Relaxed crystal structures

NiHfTe4 (P63/mmc), relaxed in r2SCAN+rVV10:
{"group": "P6_3/mmc", "cell": {"a": 3.852, "c": 25.464}, "sites": [["Ni", "2a", 0, 0, 0], ["Hf", "2c", "1/3", "2/3", 0.25], ["Te", "4e", 0, 0, 0.1779], ["Te", "4f", "1/3", "2/3", 0.0505]]}

NiHfTe4 (P-3m1), relaxed in r2SCAN+rVV10:
{"group": "P-3m1", "cell": {"a": 3.888, "c": 12.189}, "sites": [["Ni", "1a", 0, 0, 0], ["Hf", "1b", 0, 0, 0.5], ["Te", "2d", "1/3", "2/3", 0.1041], ["Te", "2d", "1/3", "2/3", 0.6462]]}

NiHfTe4 (Pmn21), relaxed in r2SCAN+rVV10:
{"group": "Pmn2_1", "cell": {"a": 3.883, "b": 13.017, "c": 13.022}, "sites": [["Hf", "2a", 0, 0.0355, 0.004], ["Hf", "2a", 0, 0.2379, 0.4992], ["Ni", "2a", 0, 0.5322, 0.0011], ["Ni", "2a", 0, 0.7232, 0.4936], ["Te", "2a", 0, 0.0532, 0.3711], ["Te", "2a", 0, 0.213, 0.8756], ["Te", "2a", 0, 0.3598, 0.0908], ["Te", "2a", 0, 0.4116, 0.6292], ["Te", "2a", 0, 0.5515, 0.4012], ["Te", "2a", 0, 0.6799, 0.8609], ["Te", "2a", 0, 0.8542, 0.1339], ["Te", "2a", 0, 0.8705, 0.6349]]}

NiHfTe4 (P2/m), relaxed in r2SCAN+rVV10:
{"group": "P2/m", "cell": {"a": 5.793, "b": 3.951, "c": 6.86, "beta": 91.74}, "sites": [["Hf", "1a", 0, 0, 0], ["Ni", "1h", 0.5, 0.5, 0.5], ["Te", "2m", 0.2256, 0, 0.3716], ["Te", "2n", 0.2947, 0.5, 0.849]]}

NiHfTe4 (P21/m), relaxed in r2SCAN+rVV10:
{"group": "P2_1/m", "cell": {"a": 8.217, "b": 3.889, "c": 10.078, "beta": 100.62}, "sites": [["Hf", "2e", 0.1724, 0.25, 0.2054], ["Ni", "2e", 0.3501, 0.25, 0.9401], ["Te", "2e", 0.8427, 0.25, 1.0174], ["Te", "2e", 0.0337, 0.25, 0.6815], ["Te", "2e", 0.6886, 0.25, 0.5887], ["Te", "2e", 0.5323, 0.25, 0.1788]]}

NiHfTe4 (P-3m1), relaxed in r2SCAN+rVV10:
{"group": "P-3m1", "cell": {"a": 3.905, "c": 156.435}, "sites": [["Ni", "1a", 0, 0, 0], ["Ni", "2c", 0, 0, 0.0333], ["Ni", "2c", 0, 0, 0.0665], ["Ni", "2c", 0, 0, 0.0998], ["Ni", "2c", 0, 0, 0.1329], ["Ni", "2c", 0, 0, 0.1661], ["Ni", "2c", 0, 0, 0.1994], ["Hf", "1b", 0, 0, 0.5], ["Hf", "2c", 0, 0, 0.4564], ["Hf", "2c", 0, 0, 0.4128], ["Hf", "2c", 0, 0, 0.3692], ["Hf", "2c", 0, 0, 0.3256], ["Hf", "2c", 0, 0, 0.2821], ["Hf", "2c", 0, 0, 0.2386], ["Te", "2d", "1/3", "2/3", 0.0082], ["Te", "2d", "1/3", "2/3", 0.0414], ["Te", "2d", "1/3", "2/3", 0.0747], ["Te", "2d", "1/3", "2/3", 0.108], ["Te", "2d", "1/3", "2/3", 0.1411], ["Te", "2d", "1/3", "2/3", 0.1742], ["Te", "2d", "1/3", "2/3", 0.2074], ["Te", "2d", "1/3", "2/3", 0.2499], ["Te", "2d", "1/3", "2/3", 0.2934], ["Te", "2d", "1/3", "2/3", 0.337], ["Te", "2d", "1/3", "2/3", 0.3806], ["Te", "2d", "1/3", "2/3", 0.4242], ["Te", "2d", "1/3", "2/3", 0.4678], ["Te", "2d", "1/3", "2/3", 0.5113], ["Te", "2d", "1/3", "2/3", 0.5549], ["Te", "2d", "1/3", "2/3", 0.5985], ["Te", "2d", "1/3", "2/3", 0.6421], ["Te", "2d", "1/3", "2/3", 0.6857], ["Te", "2d", "1/3", "2/3", 0.7293], ["Te", "2d", "1/3", "2/3", 0.7728], ["Te", "2d", "1/3", "2/3", 0.8088], ["Te", "2d", "1/3", "2/3", 0.8422], ["Te", "2d", "1/3", "2/3", 0.8753], ["Te", "2d", "1/3", "2/3", 0.9084], ["Te", "2d", "1/3", "2/3", 0.9417], ["Te", "2d", "1/3", "2/3", 0.9749]]}

NiHfTe4 (P31m), relaxed in r2SCAN+rVV10:
{"group": "P31m", "cell": {"a": 6.731, "c": 12.079}, "sites": [["Ni", "2b", "1/3", "2/3", 0], ["Ni", "1a", 0, 0, 0.2105], ["Hf", "1a", 0, 0, 0.488], ["Hf", "2b", "1/3", "2/3", 0.4907], ["Te", "3c", 0.3259, 0, 0.099], ["Te", "3c", 0.6626, 0, 0.3406], ["Te", "3c", 0.3331, 0, 0.6367], ["Te", "3c", 0.6635, 0, 0.8965]]}

NiHfTe4 (P2/c), relaxed in r2SCAN+rVV10:
{"group": "P2/c", "cell": {"a": 6.42, "b": 7.712, "c": 6.72, "beta": 83.87}, "sites": [["Hf", "2e", 0, 0.1007, 0.25], ["Ni", "2e", 0, 0.6418, 0.25], ["Te", "4g", 0.2796, 0.1365, 0.5552], ["Te", "4g", 0.211, 0.6023, 0.5506]]}

NiHfTe4 (P-3m1), relaxed in r2SCAN+rVV10:
{"group": "P-3m1", "cell": {"a": 3.905, "c": 96.346}, "sites": [["Ni", "2c", 0, 0, 0.027], ["Ni", "2c", 0, 0, 0.0809], ["Ni", "2c", 0, 0, 0.1348], ["Ni", "2c", 0, 0, 0.1888], ["Hf", "2c", 0, 0, 0.2525], ["Hf", "2c", 0, 0, 0.3231], ["Hf", "2c", 0, 0, 0.3938], ["Hf", "2c", 0, 0, 0.4646], ["Te", "2d", "1/3", "2/3", 0.0138], ["Te", "2d", "1/3", "2/3", 0.0676], ["Te", "2d", "1/3", "2/3", 0.1214], ["Te", "2d", "1/3", "2/3", 0.1756], ["Te", "2d", "1/3", "2/3", 0.234], ["Te", "2d", "1/3", "2/3", 0.3046], ["Te", "2d", "1/3", "2/3", 0.3754], ["Te", "2d", "1/3", "2/3", 0.4462], ["Te", "2d", "1/3", "2/3", 0.517], ["Te", "2d", "1/3", "2/3", 0.5878], ["Te", "2d", "1/3", "2/3", 0.6585], ["Te", "2d", "1/3", "2/3", 0.7292], ["Te", "2d", "1/3", "2/3", 0.7981], ["Te", "2d", "1/3", "2/3", 0.852], ["Te", "2d", "1/3", "2/3", 0.9057], ["Te", "2d", "1/3", "2/3", 0.9597]]}
